Relaxed structures: Fm-3m ScSb(100) on Pbcn AlTaO4(010)

5 cells of ScSb(100) on 4 of AlTaO4(010), with [031] along [100]; the film is strained by +2.3% and −3.9% in the plane and +0.5% along its normal. The learned potential PET-MAD placed the film on the substrate, for up to three pairs of terminations. DFT then relaxed up to 6 Å on each side of the interface, with the rest of the substrate held and the rest of the film rigid, and the same atoms of each slab alone.

The interface (32 Al, 128 O, 20 Sb, 20 Sc and 32 Ta atoms), relaxed in r2SCAN+rVV10:
232
Lattice="8.925 0 0 0 9.4976 0 0 0 46.08" pbc="T T F"
O 3.284 2.503 6.678
O 7.746 2.503 6.678
O 1.181 4.622 6.677
O 5.643 4.622 6.677
O 3.284 7.251 6.678
O 7.746 7.251 6.678
O 1.181 9.371 6.677
O 5.643 9.371 6.677
Al 0 1.188 7.039
Al 4.463 1.188 7.039
Al 0 5.936 7.039
Al 4.463 5.936 7.039
Ta 2.231 3.562 7.86
Ta 6.694 3.562 7.86
Ta 2.231 8.311 7.86
Ta 6.694 8.311 7.86
O 3.498 0.291 8.22
O 7.96 0.291 8.22
O 0.965 2.085 8.219
O 5.427 2.085 8.219
O 3.498 5.04 8.22
O 7.96 5.04 8.22
O 0.965 6.834 8.219
O 5.427 6.834 8.219
O 3.224 2.721 9.598
O 7.686 2.721 9.598
O 1.238 4.404 9.598
O 5.701 4.404 9.598
O 3.224 7.47 9.598
O 7.686 7.47 9.598
O 1.238 9.152 9.598
O 5.701 9.152 9.598
Ta 4.462 1.187 9.899
Ta 8.924 1.187 9.899
Ta 4.462 5.936 9.899
Ta 8.924 5.936 9.899
Al 2.231 3.561 10.966
Al 6.693 3.561 10.966
Al 2.231 8.31 10.966
Al 6.693 8.31 10.966
O 3.275 0.355 11.106
O 7.737 0.355 11.106
O 1.19 2.018 11.104
O 5.652 2.018 11.104
O 3.275 5.104 11.106
O 7.737 5.104 11.106
O 1.19 6.766 11.104
O 5.652 6.766 11.104
O 3.27 2.737 12.383
O 7.732 2.737 12.383
O 1.193 4.386 12.383
O 5.655 4.386 12.383
O 3.27 7.486 12.383
O 7.732 7.486 12.383
O 1.193 9.134 12.383
O 5.655 9.134 12.383
Al 2.231 1.187 12.471
Al 6.694 1.187 12.471
Al 2.231 5.936 12.471
Al 6.694 5.936 12.471
Ta 0 3.562 13.635
Ta 4.463 3.562 13.635
Ta 0 8.31 13.635
Ta 4.463 8.31 13.635
O 3.242 0.387 13.849
O 7.704 0.387 13.849
O 1.221 1.987 13.849
O 5.683 1.987 13.849
O 3.242 5.136 13.849
O 7.704 5.136 13.849
O 1.221 6.736 13.849
O 5.683 6.736 13.849
O 3.452 2.762 15.262
O 7.915 2.762 15.262
O 1.01 4.362 15.262
O 5.473 4.362 15.262
O 3.452 7.51 15.262
O 7.915 7.51 15.262
O 1.01 9.11 15.262
O 5.473 9.11 15.262
Ta 2.231 1.187 15.476
Ta 6.694 1.187 15.476
Ta 2.231 5.936 15.476
Ta 6.694 5.936 15.476
Al 0 3.562 16.64
Al 4.463 3.562 16.64
Al 0 8.31 16.64
Al 4.463 8.31 16.64
O 3.424 0.363 16.727
O 7.886 0.363 16.727
O 1.039 2.011 16.727
O 5.501 2.011 16.727
O 3.424 5.112 16.727
O 7.886 5.112 16.727
O 1.039 6.76 16.727
O 5.501 6.76 16.727
O 3.424 2.737 18.013
O 7.886 2.737 18.013
O 1.039 4.386 18.013
O 5.501 4.386 18.013
O 3.424 7.486 18.013
O 7.886 7.486 18.013
O 1.039 9.134 18.013
O 5.501 9.134 18.013
Al 0 1.187 18.101
Al 4.463 1.187 18.101
Al 0 5.936 18.101
Al 4.463 5.936 18.101
Ta 2.231 3.562 19.264
Ta 6.694 3.562 19.264
Ta 2.231 8.31 19.264
Ta 6.694 8.31 19.264
O 3.452 0.387 19.478
O 7.915 0.387 19.478
O 1.01 1.987 19.478
O 5.473 1.987 19.478
O 3.452 5.136 19.478
O 7.915 5.136 19.478
O 1.01 6.736 19.478
O 5.473 6.736 19.478
O 3.242 2.762 20.892
O 7.704 2.762 20.892
O 1.221 4.362 20.892
O 5.683 4.362 20.892
O 3.242 7.51 20.892
O 7.704 7.51 20.892
O 1.221 9.11 20.892
O 5.683 9.11 20.892
Ta 0 1.187 21.105
Ta 4.463 1.187 21.105
Ta 0 5.936 21.105
Ta 4.463 5.936 21.105
Al 2.231 3.562 22.269
Al 6.694 3.562 22.269
Al 2.231 8.31 22.269
Al 6.694 8.31 22.269
O 3.27 0.363 22.357
O 7.732 0.363 22.357
O 1.193 2.011 22.357
O 5.655 2.011 22.357
O 3.27 5.112 22.357
O 7.732 5.112 22.357
O 1.193 6.76 22.357
O 5.655 6.76 22.357
O 3.259 2.731 23.63
O 1.174 4.378 23.649
O 5.652 4.382 23.614
O 3.276 7.49 23.624
O 5.663 9.13 23.642
O 7.737 2.725 23.665
Al 2.244 5.931 23.725
Al 6.687 5.94 23.712
O 7.753 7.496 23.66
O 1.184 9.145 23.665
Al 2.232 1.197 23.768
Al 6.686 1.177 23.776
Ta 4.493 3.531 24.858
Ta 0.004 3.556 24.894
Ta 0.01 8.317 24.906
Ta 4.412 8.356 24.875
O 3.229 0.384 25.132
O 5.684 1.964 25.141
O 3.225 5.117 25.076
O 7.689 5.104 25.057
O 5.706 6.747 25.087
O 1.234 6.768 25.066
O 7.685 0.341 25.172
O 1.224 2.016 25.152
O 3.454 2.717 26.482
O 5.439 4.34 26.468
O 3.526 7.497 26.486
O 5.492 9.086 26.543
O 7.931 2.629 26.564
O 0.799 4.504 26.608
O 8.108 7.366 26.638
O 0.967 9.214 26.598
Ta 2.211 5.943 26.714
Ta 6.699 5.945 26.662
Ta 6.719 1.087 26.874
Ta 2.185 1.275 26.881
Al 4.431 3.555 27.755
O 3.316 4.981 27.768
Al 4.485 8.278 27.82
Al 8.736 3.559 27.876
O 5.589 6.729 27.945
Al 0.165 8.251 27.935
O 3.393 0.327 27.973
O 5.493 2.027 28.001
O 1.228 2.38 28.134
O 7.476 4.872 28.053
O 7.729 0.056 28.17
O 1.551 7.052 28.157
Sc 6.264 5.477 29.803
Sc 4.505 1.367 29.973
Sc 2.454 6.923 30.247
Sb 7.268 2.615 30.422
Sb 3.743 4.131 30.406
Sb 1.726 0.207 30.517
Sc 1.137 2.958 30.526
Sb 8.738 6.316 30.533
Sb 5.133 8.12 30.458
Sc 7.838 9.251 30.452
Sb 4.48 1.379 33.288
Sb 6.243 5.231 33.313
Sb 2.67 7.034 33.332
Sc 1.788 0.403 33.4
Sc 7.151 2.403 33.357
Sb 0.933 3.31 33.397
Sc 3.633 4.199 33.38
Sc 8.898 6.182 33.413
Sc 5.313 8.044 33.402
Sb 7.983 9.028 33.396
Sb 1.783 0.445 36.275
Sb 7.138 2.345 36.275
Sb 3.568 4.244 36.275
Sb 8.923 6.144 36.275
Sb 5.353 8.043 36.275
Sc 4.461 1.395 36.372
Sc 0.891 3.295 36.372
Sc 6.246 5.194 36.372
Sc 2.676 7.093 36.372
Sc 8.031 8.993 36.372
Sc 1.783 0.44 39.106
Sc 7.138 2.34 39.106
Sc 3.568 4.239 39.106
Sc 8.923 6.139 39.106
Sc 5.353 8.038 39.106
Sb 4.462 1.392 39.428
Sb 0.892 3.292 39.428
Sb 6.247 5.191 39.428
Sb 2.677 7.091 39.428
Sb 8.032 8.99 39.428

The strained slab of Fm-3m ScSb(100) alone (20 Sb and 20 Sc atoms), relaxed in r2SCAN+rVV10:
40
Lattice="8.925 0 0 0 9.4976 0 0 0 22.4" pbc="T T F"
Sb 1.775 0.438 6.656
Sb 7.13 2.337 6.657
Sb 3.56 4.237 6.656
Sb 8.915 6.136 6.657
Sb 5.345 8.036 6.656
Sc 4.453 1.388 6.942
Sc 0.883 3.287 6.942
Sc 6.238 5.187 6.942
Sc 2.668 7.086 6.942
Sc 8.023 8.986 6.942
Sc 1.775 0.435 9.665
Sc 7.13 2.334 9.665
Sc 3.56 4.234 9.665
Sc 8.915 6.133 9.665
Sc 5.345 8.033 9.665
Sb 4.453 1.385 9.795
Sb 0.883 3.284 9.795
Sb 6.238 5.184 9.795
Sb 2.668 7.083 9.795
Sb 8.023 8.983 9.795
Sb 1.776 0.43 12.631
Sb 7.131 2.33 12.631
Sb 3.561 4.229 12.631
Sb 8.916 6.129 12.631
Sb 5.346 8.028 12.631
Sc 4.454 1.38 12.728
Sc 0.884 3.279 12.728
Sc 6.239 5.179 12.728
Sc 2.669 7.078 12.728
Sc 8.024 8.978 12.728
Sc 1.776 0.425 15.462
Sc 7.131 2.325 15.462
Sc 3.562 4.224 15.462
Sc 8.916 6.123 15.462
Sc 5.346 8.023 15.462
Sb 4.455 1.377 15.784
Sb 0.885 3.277 15.784
Sb 6.24 5.176 15.784
Sb 2.671 7.076 15.784
Sb 8.025 8.975 15.784
